Relaxed crystal structures

Mo3O5 (Pmmm), relaxed in r2SCAN+U:
{"group": "Pmmm", "cell": {"a": 3.168, "b": 2.904, "c": 10.42}, "sites": [["Mo", "1a", 0, 0, 0], ["Mo", "2s", 0.5, 0, 0.318], ["O", "1d", 0.5, 0, 0.5], ["O", "2r", 0, 0.5, 0.3131], ["O", "2s", 0.5, 0, 0.1282]]}

Mo3O5 (C2/c), relaxed in r2SCAN+U:
{"group": "I2/a", "cell": {"a": 13.363, "b": 5.022, "c": 5.798, "beta": 104.64}, "sites": [["Mo", "4a", 0, 0, 0], ["Mo", "8f", 0.1906, 0.0054, 0.765], ["O", "8f", 0.0468, 0.3164, 0.2144], ["O", "8f", 0.849, 0.354, 0.4231], ["O", "4e", 0.25, 0.325, 0]]}

Mo3O5 (C2/m), relaxed in r2SCAN+U:
{"group": "C2/m", "cell": {"a": 10.309, "b": 4.106, "c": 9.652, "beta": 93.49}, "sites": [["Mo", "4i", 0.1352, 0, 0.0383], ["Mo", "4i", 0.7726, 0, 0.2579], ["Mo", "4i", 0.0667, 0, 0.3594], ["O", "4i", 0.6797, 0, 0.0512], ["O", "4i", 0.2349, 0, 0.2383], ["O", "4i", 0.5913, 0, 0.3438], ["O", "4i", 0.9682, 0, 0.1657], ["O", "4i", 0.8856, 0, 0.4411]]}

Mo3O5 (C2/c), relaxed in r2SCAN+U:
{"group": "I2/a", "cell": {"a": 40.096, "b": 4.989, "c": 5.819, "beta": 103.38}, "sites": [["Mo", "4a", 0, 0, 0], ["Mo", "8f", 0.0638, 0.0061, 0.7697], ["Mo", "8f", 0.1282, 0.0064, 0.5335], ["Mo", "8f", 0.1668, -0.0021, -0.0027], ["Mo", "8f", 0.2307, 0.4999, 0.2668], ["O", "8f", 0.0176, 0.3148, 0.2234], ["O", "8f", 0.0471, 0.6865, 0.5498], ["O", "8f", 0.081, 0.3134, -0.0095], ["O", "8f", 0.1143, 0.6475, 0.343], ["O", "8f", 0.1484, 0.3259, 0.7679], ["O", "8f", 0.1801, 0.6455, 0.1839], ["O", "8f", 0.2174, 0.1444, 0.0804], ["O", "4e", 0.25, 0.6745, 0]]}

Mo3O5 (P21/c), relaxed in r2SCAN+U:
{"group": "P2_1/c", "cell": {"a": 10.031, "b": 5.279, "c": 7.678, "beta": 112.39}, "sites": [["Mo", "4e", 0.0362, 0.7472, 0.1032], ["Mo", "4e", 0.2704, 0.7395, 0.4921], ["Mo", "4e", 0.3576, 0.2497, 0.713], ["O", "4e", 0.5421, 0.0808, 0.3339], ["O", "4e", 0.6535, 0.617, 0.5489], ["O", "4e", 0.7505, 0.0838, 0.764], ["O", "4e", 0.8381, 0.5646, 0.9442], ["O", "4e", 0.9454, 0.0874, 0.1413]]}

Mo3O5 (P-3c1), relaxed in r2SCAN+U:
{"group": "P-3c1", "cell": {"a": 5.211, "c": 23.884}, "sites": [["Mo", "2b", 0, 0, 0], ["Mo", "4c", 0, 0, 0.1895], ["Mo", "4d", "1/3", "2/3", 0.0869], ["Mo", "4d", "1/3", "2/3", 0.2046], ["Mo", "4d", "1/3", "2/3", 0.4047], ["O", "6f", 0.3091, 0, 0.25], ["O", "12g", 0.0154, 0.6571, 0.1449], ["O", "12g", 0.312, 0.0116, 0.0454]]}

Mo3O5 (P-1), relaxed in r2SCAN+U:
{"group": "P-1", "cell": {"a": 7.79, "b": 7.625, "c": 13.12, "alpha": 96.68, "beta": 79.96, "gamma": 94.55}, "sites": [["Mo", "2i", 0.1408, 0.114, 0.0592], ["Mo", "2i", 0.1366, 0.6118, 0.0561], ["Mo", "2i", 0.6359, 0.1185, 0.0599], ["Mo", "2i", 0.6339, 0.6183, 0.0609], ["Mo", "2i", 0.7746, 0.486, 0.2505], ["Mo", "2i", 0.7768, 0.9814, 0.2472], ["Mo", "2i", 0.2445, 0.4688, 0.2505], ["Mo", "2i", 0.2476, -0.0311, 0.258], ["Mo", "2i", 0.5309, 0.7004, 0.3589], ["Mo", "2i", 0.5371, 0.2005, 0.3633], ["Mo", "2i", 0.8576, 0.8998, 0.459], ["Mo", "2i", 0.8569, 0.3968, 0.4559], ["O", "2i", 0.5878, 0.8502, 0.0009], ["O", "2i", 0.0924, 0.3419, -0.0026], ["O", "2i", 0.3693, 0.5186, 0.0947], ["O", "2i", 0.8747, 0.0303, 0.0941], ["O", "2i", 0.2019, 0.2084, 0.2072], ["O", "2i", 0.691, 0.7196, 0.2077], ["O", "2i", 0.9939, 0.9284, 0.3098], ["O", "2i", 0.4835, 0.4317, 0.3004], ["O", "2i", 0.7779, 0.632, 0.4062], ["O", "2i", 0.283, 0.0997, 0.4017], ["O", "2i", 0.609, 0.3273, 0.498], ["O", "2i", 0.0726, 0.8313, 0.5029], ["O", "2i", 0.3637, 0.0414, 0.5996], ["O", "2i", 0.895, 0.5333, 0.5994], ["O", "2i", 0.1897, 0.7459, 0.6883], ["O", "2i", 0.6805, 0.2618, 0.7113], ["O", "2i", 0.9627, 0.4594, 0.7965], ["O", "2i", 0.4773, 0.9452, 0.7868], ["O", "2i", 0.7798, 0.1255, 0.8985], ["O", "2i", 0.2757, 0.6188, 0.8978]]}

Mo3O5 (P21/c), relaxed in r2SCAN+U:
{"group": "P2_1/c", "cell": {"a": 18.566, "b": 5.313, "c": 7.655, "beta": 89.92}, "sites": [["Mo", "4e", 0.0184, 0.7502, 0.089], ["Mo", "4e", 0.1386, 0.7545, 0.362], ["Mo", "4e", 0.1747, 0.2511, 0.5328], ["Mo", "4e", 0.2888, 0.2383, 0.7971], ["Mo", "4e", 0.3367, 0.7409, 0.9857], ["Mo", "4e", 0.4752, 0.2483, 0.4069], ["O", "4e", 0.0311, 0.9096, 0.8354], ["O", "4e", 0.0781, 0.4385, 0.976], ["O", "4e", 0.1256, 0.9126, 0.1147], ["O", "4e", 0.1817, 0.4129, 0.2776], ["O", "4e", 0.2371, 0.9422, 0.4234], ["O", "4e", 0.2807, 0.4251, 0.5511], ["O", "4e", 0.33, 0.8885, 0.7323], ["O", "4e", 0.38, 0.4143, 0.8842], ["O", "4e", 0.4324, 0.9175, 0.0153], ["O", "4e", 0.4799, 0.4082, 0.1618]]}

Mo3O5 (P-3), relaxed in r2SCAN+U:
{"group": "P-3", "cell": {"a": 5.193, "c": 24.025}, "sites": [["Mo", "2d", "1/3", "2/3", -0.0006], ["Mo", "2c", 0, 0, 0.0913], ["Mo", "2d", "1/3", "2/3", 0.1786], ["Mo", "2d", "1/3", "2/3", 0.8137], ["Mo", "2d", "1/3", "2/3", 0.2953], ["Mo", "2c", 0, 0, 0.281], ["Mo", "2c", 0, 0, 0.4008], ["Mo", "2d", "1/3", "2/3", 0.6128], ["Mo", "2d", "1/3", "2/3", 0.4933], ["O", "6g", 0.3098, -0.0036, 0.047], ["O", "6g", 0.6985, 0.009, 0.1367], ["O", "6g", 0.3427, 0.986, 0.2361], ["O", "6g", 0.6885, -0.0007, 0.3411], ["O", "6g", 0.3546, 0.021, 0.447]]}

Mo3O5 (P-1), relaxed in r2SCAN+U:
{"group": "P-1", "cell": {"a": 5.174, "b": 6.663, "c": 6.487, "alpha": 109.3, "beta": 103.32, "gamma": 95.44}, "sites": [["Mo", "2i", 0.36, 0.1995, 0.1462], ["Mo", "2i", 0.138, 0.748, 0.0644], ["Mo", "2i", 0.0476, 0.9065, 0.7018], ["O", "2i", 0.5367, 0.9284, 0.1699], ["O", "2i", 0.2228, 0.4411, 0.0783], ["O", "2i", 0.3158, 0.267, 0.4354], ["O", "2i", 0.2257, 0.6681, 0.7629], ["O", "2i", 0.0824, 0.8405, 0.3661]]}

Mo3O5 (P-1), relaxed in HSE06:
{"group": "P-1", "cell": {"a": 5.035, "b": 6.538, "c": 6.555, "alpha": 108.69, "beta": 102.44, "gamma": 94.33}, "sites": [["Mo", "2i", 0.3435, 0.1903, 0.1373], ["Mo", "2i", 0.13, 0.7576, 0.0667], ["Mo", "2i", 0.0335, 0.8967, 0.6963], ["O", "2i", 0.533, 0.9255, 0.1631], ["O", "2i", 0.2193, 0.4409, 0.0797], ["O", "2i", 0.3203, 0.2658, 0.4342], ["O", "2i", 0.2363, 0.6755, 0.7684], ["O", "2i", 0.0708, 0.8368, 0.3617]]}

Mo3O5 (C2/c), relaxed in HSE06:
{"group": "I2/a", "cell": {"a": 12.325, "b": 4.984, "c": 5.778, "beta": 96.37}, "sites": [["Mo", "4a", 0, 0, 0], ["Mo", "8f", 0.1934, 0.0085, 0.7889], ["O", "8f", 0.0474, 0.3014, 0.2103], ["O", "8f", 0.8504, 0.3313, 0.4025], ["O", "4e", 0.25, 0.3366, 0]]}

Mo3O5 (P21/c), relaxed in r2SCAN+U:
{"group": "P2_1/c", "cell": {"a": 9.885, "b": 10.719, "c": 7.662, "beta": 111.93}, "sites": [["Mo", "2a", 0, 0, 0], ["Mo", "2c", 0, 0, 0.5], ["Mo", "4e", 0.3844, 0.0028, 0.8124], ["Mo", "4e", 0.3816, -0.0019, 0.3071], ["Mo", "4e", 0.2865, 0.2515, 0.5706], ["Mo", "4e", 0.6808, 0.248, 0.3841], ["Mo", "4e", 0.916, 0.2465, 0.7671], ["O", "4e", 0.8958, 0.1665, 0.0097], ["O", "4e", 0.0994, 0.1637, 0.4486], ["O", "4e", 0.3006, 0.1797, 0.8303], ["O", "4e", 0.4841, 0.1544, 0.2278], ["O", "4e", 0.699, 0.1713, 0.6387], ["O", "4e", -0.0075, 0.4287, 0.2395], ["O", "4e", 0.1938, 0.4156, 0.6241], ["O", "4e", 0.3977, 0.4167, 0.0626], ["O", "4e", 0.596, 0.4163, 0.4339], ["O", "4e", 0.8097, 0.4049, 0.8388]]}

Mo3O5 (P21/c), relaxed in r2SCAN+U:
{"group": "P2_1/c", "cell": {"a": 26.056, "b": 4.976, "c": 5.824, "beta": 90.8}, "sites": [["Mo", "4e", 0.0482, -0.0022, 0.8377], ["Mo", "4e", 0.144, 0.0068, 0.5127], ["Mo", "4e", 0.2405, 0.0063, 0.1806], ["Mo", "4e", 0.2982, 0.9978, 0.586], ["Mo", "4e", 0.3941, 0.4995, 0.7617], ["Mo", "4e", 0.4516, 0.4991, 0.1685], ["O", "4e", 0.021, 0.6887, 0.6392], ["O", "4e", 0.0751, 0.3133, 0.0361], ["O", "4e", 0.1188, 0.6874, 0.3173], ["O", "4e", 0.1699, 0.313, 0.7079], ["O", "4e", 0.2194, 0.6477, 0.0102], ["O", "4e", 0.2708, 0.3265, 0.3844], ["O", "4e", 0.3183, 0.6454, 0.7532], ["O", "4e", 0.3738, 0.1448, 0.5948], ["O", "4e", 0.4229, 0.8263, 0.9657], ["O", "4e", 0.4721, 0.1397, 0.3339]]}

Mo3O5 (P-1), relaxed in r2SCAN+U:
{"group": "P-1", "cell": {"a": 6.236, "b": 6.959, "c": 9.221, "alpha": 104.46, "beta": 99.38, "gamma": 90.31}, "sites": [["Mo", "2i", 0.0505, 0.3197, 0.1889], ["Mo", "2i", 0.159, 0.8785, 0.5809], ["Mo", "2i", 0.1941, 0.206, 0.8138], ["Mo", "2i", 0.2887, 0.8173, 0.1981], ["Mo", "2i", 0.3951, 0.38, 0.5812], ["Mo", "2i", 0.4562, 0.7092, 0.8252], ["O", "2i", 0.0522, 0.5947, 0.1762], ["O", "2i", 0.0489, 1.0359, 0.2365], ["O", "2i", 0.138, 0.1786, 0.5686], ["O", "2i", 0.1696, 0.6143, 0.6539], ["O", "2i", 0.2312, 0.7638, 0.9724], ["O", "2i", 0.2418, 0.2284, 0.0418], ["O", "2i", 0.3458, 0.3849, 0.3484], ["O", "2i", 0.3559, 0.815, 0.4168], ["O", "2i", 0.4378, 0.9882, 0.7726], ["O", "2i", 0.4641, 0.3947, 0.8186]]}

Mo3O5 (P-1), relaxed in HSE06:
{"group": "P-1", "cell": {"a": 5.647, "b": 7.109, "c": 8.831, "alpha": 98.5, "beta": 99.02, "gamma": 90.24}, "sites": [["Mo", "2i", 0.0329, 0.2978, 0.196], ["Mo", "2i", 0.1563, 0.8795, 0.6075], ["Mo", "2i", 0.2248, 0.2233, 0.8103], ["Mo", "2i", 0.3149, 0.78, 0.2062], ["Mo", "2i", 0.4033, 0.3729, 0.6034], ["Mo", "2i", 0.418, 0.7214, 0.803], ["O", "2i", 0.0479, 0.5899, 0.1791], ["O", "2i", 0.0419, 0.9952, 0.2235], ["O", "2i", 0.145, 0.1605, 0.5621], ["O", "2i", 0.1554, 0.5974, 0.6286], ["O", "2i", 0.2452, 0.7818, 0.9778], ["O", "2i", 0.2661, 0.239, 0.0449], ["O", "2i", 0.3596, 0.3762, 0.3601], ["O", "2i", 0.3465, 0.8122, 0.4344], ["O", "2i", 0.4478, 0.9925, 0.7738], ["O", "2i", 0.4596, 0.4441, 0.8406]]}
